Relaxed structures: P3221 SiO2(10-10) on Pna21 MgSiN2(010)

1 cell of SiO2(10-10) on 1 of MgSiN2(010), with [1-210] along [001]; the film is strained by +2.1% and −2.3% in the plane and +0.3% along its normal. The learned potential PET-MAD placed the film on the substrate, for up to three pairs of terminations. DFT then relaxed up to 6 Å on each side of the interface, with the rest of the substrate held and the rest of the film rigid, and the same atoms of each slab alone.

The interface (12 Mg, 24 N, 30 O and 27 Si atoms), relaxed in r2SCAN+rVV10:
93
Lattice="4.9739 0 0 0 5.2609 0 0 0 53.76" pbc="T T F"
N 2.893 2.103 6.83
Mg 4.916 2.171 6.987
N 0.722 0.272 7.226
Si 2.347 0.647 7.323
N 3.202 4.99 8.454
Mg 2.475 3.116 8.564
Si 4.932 4.886 8.626
N 0.377 3.203 8.807
N 0.383 0.575 10.046
Si 4.906 2.266 10.224
Mg 2.491 0.452 10.288
N 3.179 2.385 10.417
N 0.697 2.888 11.651
Si 2.422 3 11.846
Mg 4.971 4.82 11.829
N 2.87 4.688 12.039
N 2.87 2.057 13.259
Si 2.422 0.37 13.451
Mg 4.971 2.189 13.468
N 0.694 0.257 13.644
N 3.18 5.004 14.876
Mg 2.485 3.072 15.052
Si 4.909 4.891 15.069
N 0.383 3.204 15.261
N 0.383 0.573 16.481
Mg 2.485 0.441 16.691
Si 4.909 2.261 16.674
N 3.18 2.373 16.866
N 0.694 2.888 18.099
Si 2.422 3 18.291
Mg 4.971 4.82 18.274
N 2.87 4.688 18.484
N 2.87 2.057 19.704
Si 2.422 0.372 19.901
Mg 4.97 2.182 19.908
N 0.693 0.255 20.094
N 3.175 5.022 21.341
Mg 2.494 3.089 21.48
Si 4.908 4.877 21.512
N 0.395 3.19 21.683
N 0.36 0.539 22.946
Si 4.969 2.251 23.123
Mg 2.451 0.486 23.173
N 3.241 2.425 23.282
N 0.802 2.884 24.493
Si 2.47 3.03 24.68
Mg 4.87 4.728 24.691
N 2.726 4.736 25.054
O 3.397 2.328 25.9
O 0.468 0.541 26.351
Si 1.994 5.07 26.572
Si 4.193 1.479 26.998
O 1.606 3.74 27.41
O 2.994 0.558 27.585
O 4.768 2.207 28.306
Si 0.839 3.346 28.762
O 0.018 4.606 29.338
O 1.854 2.807 29.895
O 2.931 0.502 30.53
Si 4.417 5.182 30.729
Si 1.927 1.659 31.036
O 0.444 1.068 31.26
O 4.369 3.995 31.822
O 2.477 2.242 32.434
Si 3.429 3.42 32.997
O 2.477 4.597 33.561
O 4.369 2.842 34.17
O 0.443 0.51 34.735
Si 1.927 5.18 34.96
Si 4.414 1.659 35.271
O 2.93 1.068 35.495
O 1.882 3.995 36.057
O 4.964 2.242 36.669
Si 0.942 3.42 37.232
O 4.964 4.597 37.797
O 1.882 2.842 38.405
O 2.93 0.51 38.97
Si 4.414 5.18 39.195
Si 1.927 1.659 39.506
O 0.444 1.068 39.73
O 4.369 3.995 40.292
O 2.467 2.248 40.907
Si 3.427 3.421 41.462
O 2.498 4.615 42.036
O 4.361 2.839 42.64
O 0.505 0.55 43.281
Si 1.978 5.177 43.451
Si 4.443 1.688 43.766
O 2.998 1.026 44.019
O 1.881 3.937 44.499
O 4.924 2.344 45.164
Si 0.821 3.591 45.673
O 0.621 4.369 46.945

The strained slab of P3221 SiO2(10-10) alone (30 O and 15 Si atoms), relaxed in r2SCAN+rVV10:
45
Lattice="4.9739 0 0 0 5.2609 0 0 0 34.56" pbc="T T F"
O 4.362 3.181 6.74
O 1.075 0.916 6.887
Si 4.783 1.894 7.46
Si 2.204 0.135 7.639
O 3.631 0.72 7.711
O 1.928 4.204 8.619
O 0.346 2.117 9.031
Si 0.993 3.419 9.705
O 4.923 4.511 10.268
O 1.929 2.887 10.911
O 2.948 0.52 11.416
Si 4.425 5.168 11.651
Si 1.94 1.657 11.97
O 0.456 1.066 12.195
O 4.381 3.993 12.757
O 2.489 2.241 13.369
Si 3.441 3.418 13.932
O 2.49 4.595 14.496
O 4.382 2.84 15.105
O 0.456 0.508 15.67
Si 1.939 5.178 15.894
Si 4.427 1.657 16.206
O 2.943 1.066 16.43
O 1.894 3.993 16.992
O 0.003 2.241 17.604
Si 0.954 3.418 18.167
O 0.003 4.595 18.731
O 1.895 2.84 19.34
O 2.943 0.508 19.905
Si 4.426 5.178 20.129
Si 1.94 1.657 20.441
O 0.456 1.066 20.665
O 4.381 3.993 21.227
O 2.479 2.247 21.842
Si 3.439 3.419 22.397
O 2.511 4.614 22.97
O 4.373 2.838 23.575
O 0.518 0.548 24.215
Si 1.991 5.175 24.386
Si 4.455 1.686 24.701
O 3.011 1.024 24.954
O 1.893 3.935 25.434
O 4.936 2.343 26.099
Si 0.833 3.589 26.608
O 0.633 4.367 27.88

The interface (12 Mg, 24 N, 30 O and 27 Si atoms), relaxed in r2SCAN+rVV10:
93
Lattice="4.9739 0 0 0 5.2609 0 0 0 53.76" pbc="T T F"
N 0.668 2.891 7.309
Mg 4.923 4.757 7.465
N 2.91 4.677 7.731
Si 2.206 3.144 7.789
N 2.884 2.048 8.913
Si 2.416 0.367 9.098
Mg 4.939 2.175 9.082
N 0.69 0.256 9.284
N 3.176 5.019 10.537
Mg 2.484 3.079 10.736
Si 4.907 4.893 10.717
N 0.373 3.203 10.911
N 0.381 0.576 12.13
Mg 2.485 0.441 12.344
Si 4.909 2.261 12.328
N 3.18 2.373 12.52
N 0.694 2.888 13.752
Si 2.422 3 13.945
Mg 4.971 4.82 13.928
N 2.87 4.688 14.137
N 2.87 2.057 15.357
Si 2.422 0.37 15.55
Mg 4.971 2.189 15.567
N 0.694 0.257 15.742
N 3.18 5.004 16.975
Mg 2.485 3.072 17.15
Si 4.909 4.891 17.167
N 0.383 3.204 17.36
N 0.383 0.573 18.58
Mg 2.485 0.441 18.79
Si 4.909 2.261 18.773
N 3.18 2.373 18.965
N 0.694 2.888 20.198
Si 2.422 3.004 20.388
Mg 4.966 4.817 20.365
N 2.872 4.689 20.591
N 2.869 2.063 21.806
Si 2.411 0.374 21.998
Mg 0.007 2.192 22.022
N 0.682 0.249 22.162
N 3.164 5.03 23.444
Mg 2.488 3.101 23.568
Si 4.905 4.925 23.618
N 0.402 3.242 23.831
N 0.389 0.622 24.951
Si 4.952 2.241 25.19
Mg 2.424 0.476 25.265
N 3.232 2.469 25.427
O 0.84 2.649 26.579
Si 2.408 3.027 26.773
O 2.215 4.682 27.129
O 3.234 2.537 28.078
O 0.051 0.572 28.385
Si 1.433 5.023 28.573
Si 3.82 1.421 29.072
O 1.107 3.666 29.389
O 2.531 0.53 29.461
O 4.349 2.074 30.45
Si 0.392 3.281 30.784
O 4.54 4.557 31.319
O 1.445 2.814 31.92
O 2.494 0.482 32.484
Si 3.977 5.152 32.709
Si 1.491 1.631 33.02
O 0.007 1.04 33.244
O 3.932 3.967 33.806
O 2.04 2.215 34.418
Si 2.992 3.392 34.981
O 2.041 4.569 35.546
O 3.932 2.814 36.155
O 0.006 0.482 36.719
Si 1.49 5.152 36.944
Si 3.978 1.631 37.255
O 2.494 1.04 37.48
O 1.445 3.967 38.041
O 4.527 2.215 38.654
Si 0.505 3.392 39.216
O 4.528 4.569 39.781
O 1.445 2.814 40.39
O 2.494 0.482 40.955
Si 3.977 5.152 41.179
Si 1.487 1.64 41.493
O 0.013 1.026 41.735
O 3.963 3.927 42.243
O 1.983 2.292 42.88
Si 3.03 3.379 43.443
O 2.381 4.663 44.145
O 3.971 2.588 44.522
O 0.718 0.84 45.447
Si 4.25 1.399 45.504
Si 1.85 4.906 45.713
O 3.13 0.622 46.279
O 1.406 3.65 46.469

The strained slab of P3221 SiO2(10-10) alone (30 O and 15 Si atoms), relaxed in r2SCAN+rVV10:
45
Lattice="4.9739 0 0 0 5.2609 0 0 0 34.56" pbc="T T F"
O 2.402 2.099 7
Si 2.784 3.115 8.046
O 2.019 4.461 8.456
O 3.948 2.903 9.158
O 0.11 0.551 9.617
Si 1.548 5.136 9.844
Si 4.058 1.646 10.185
O 2.591 0.998 10.355
O 1.454 3.984 10.98
O 4.567 2.204 11.61
Si 0.525 3.405 12.163
O 4.543 4.579 12.727
O 1.466 2.828 13.338
O 2.514 0.497 13.903
Si 3.998 5.167 14.127
Si 1.512 1.646 14.438
O 0.028 1.054 14.663
O 3.953 3.982 15.224
O 2.061 2.229 15.837
Si 3.013 3.407 16.399
O 2.062 4.583 16.964
O 3.953 2.828 17.573
O 0.028 0.497 18.138
Si 1.511 5.167 18.362
Si 3.999 1.646 18.673
O 2.515 1.054 18.898
O 1.466 3.982 19.459
O 4.548 2.229 20.072
Si 0.526 3.407 20.634
O 4.549 4.583 21.199
O 1.466 2.828 21.808
O 2.514 0.497 22.373
Si 3.998 5.167 22.597
Si 1.508 1.655 22.911
O 0.034 1.04 23.154
O 3.984 3.942 23.661
O 2.004 2.307 24.298
Si 3.051 3.394 24.861
O 2.402 4.678 25.564
O 3.992 2.603 25.94
O 0.739 0.855 26.865
Si 4.271 1.413 26.922
Si 1.871 4.92 27.132
O 3.151 0.637 27.697
O 1.427 3.664 27.887

The interface (12 Mg, 24 N, 30 O and 27 Si atoms), relaxed in r2SCAN+rVV10:
93
Lattice="4.9739 0 0 0 5.2609 0 0 0 53.76" pbc="T T F"
N 0.668 2.891 6.767
Mg 4.923 4.757 6.923
Si 2.206 3.144 7.247
N 2.91 4.677 7.189
N 2.884 2.048 8.371
Mg 4.939 2.175 8.539
Si 2.416 0.367 8.556
N 0.69 0.256 8.742
N 3.176 5.019 9.995
Mg 2.484 3.079 10.194
Si 4.907 4.893 10.175
N 0.373 3.203 10.368
N 0.381 0.576 11.588
Mg 2.485 0.441 11.802
Si 4.909 2.261 11.785
N 3.18 2.373 11.978
N 0.694 2.888 13.21
Si 2.422 3 13.403
Mg 4.971 4.82 13.386
N 2.87 4.688 13.595
N 2.87 2.057 14.815
Si 2.422 0.37 15.008
Mg 4.971 2.189 15.025
N 0.694 0.257 15.2
N 3.18 5.004 16.433
Mg 2.485 3.072 16.608
Si 4.909 4.891 16.625
N 0.383 3.204 16.818
N 0.383 0.573 18.038
Mg 2.485 0.441 18.247
Si 4.909 2.261 18.231
N 3.18 2.373 18.423
N 0.694 2.888 19.655
Si 2.422 3.011 19.849
Mg 4.961 4.809 19.799
N 2.877 4.698 20.027
N 2.858 2.087 21.285
Si 2.412 0.385 21.427
Mg 0.016 2.185 21.495
N 0.686 0.229 21.581
N 3.171 5.047 22.861
Si 4.902 4.9 23.022
Mg 2.483 3.158 23.104
N 0.412 3.239 23.335
N 0.373 0.627 24.308
Mg 2.474 0.641 24.62
Si 4.906 2.216 24.668
N 3.245 2.595 25.003
O 1.895 4.718 26.118
O 0.571 2.011 26.229
Si 3.075 3.575 26.429
Si 0.604 0.381 26.688
O 4.296 4.651 26.69
O 2.83 2.696 27.747
O 1.062 0.677 28.233
Si 1.86 1.967 28.83
O 0.833 3.079 29.38
O 2.795 1.407 30.018
O 3.819 4.311 30.543
Si 0.324 3.708 30.773
Si 2.814 0.192 31.089
O 1.33 4.861 31.313
O 0.282 2.528 31.875
O 3.364 0.775 32.487
Si 4.316 1.953 33.05
O 3.364 3.13 33.615
O 0.282 1.374 34.224
O 1.33 4.303 34.788
Si 2.814 3.712 35.013
Si 0.327 0.192 35.324
O 3.817 4.861 35.548
O 2.769 2.528 36.11
O 0.877 0.775 36.722
Si 1.829 1.953 37.285
O 0.877 3.13 37.85
O 2.769 1.374 38.459
O 3.817 4.303 39.023
Si 0.327 3.712 39.248
Si 2.814 0.192 39.559
O 1.33 4.861 39.783
O 0.282 2.528 40.345
O 3.354 0.781 40.961
Si 4.314 1.953 41.515
O 3.385 3.148 42.089
O 0.274 1.372 42.694
O 1.392 4.344 43.334
Si 2.865 3.71 43.504
Si 0.356 0.221 43.819
O 3.885 4.819 44.072
O 2.768 2.47 44.553
O 0.837 0.877 45.217
Si 1.707 2.123 45.727
O 1.507 2.901 46.998
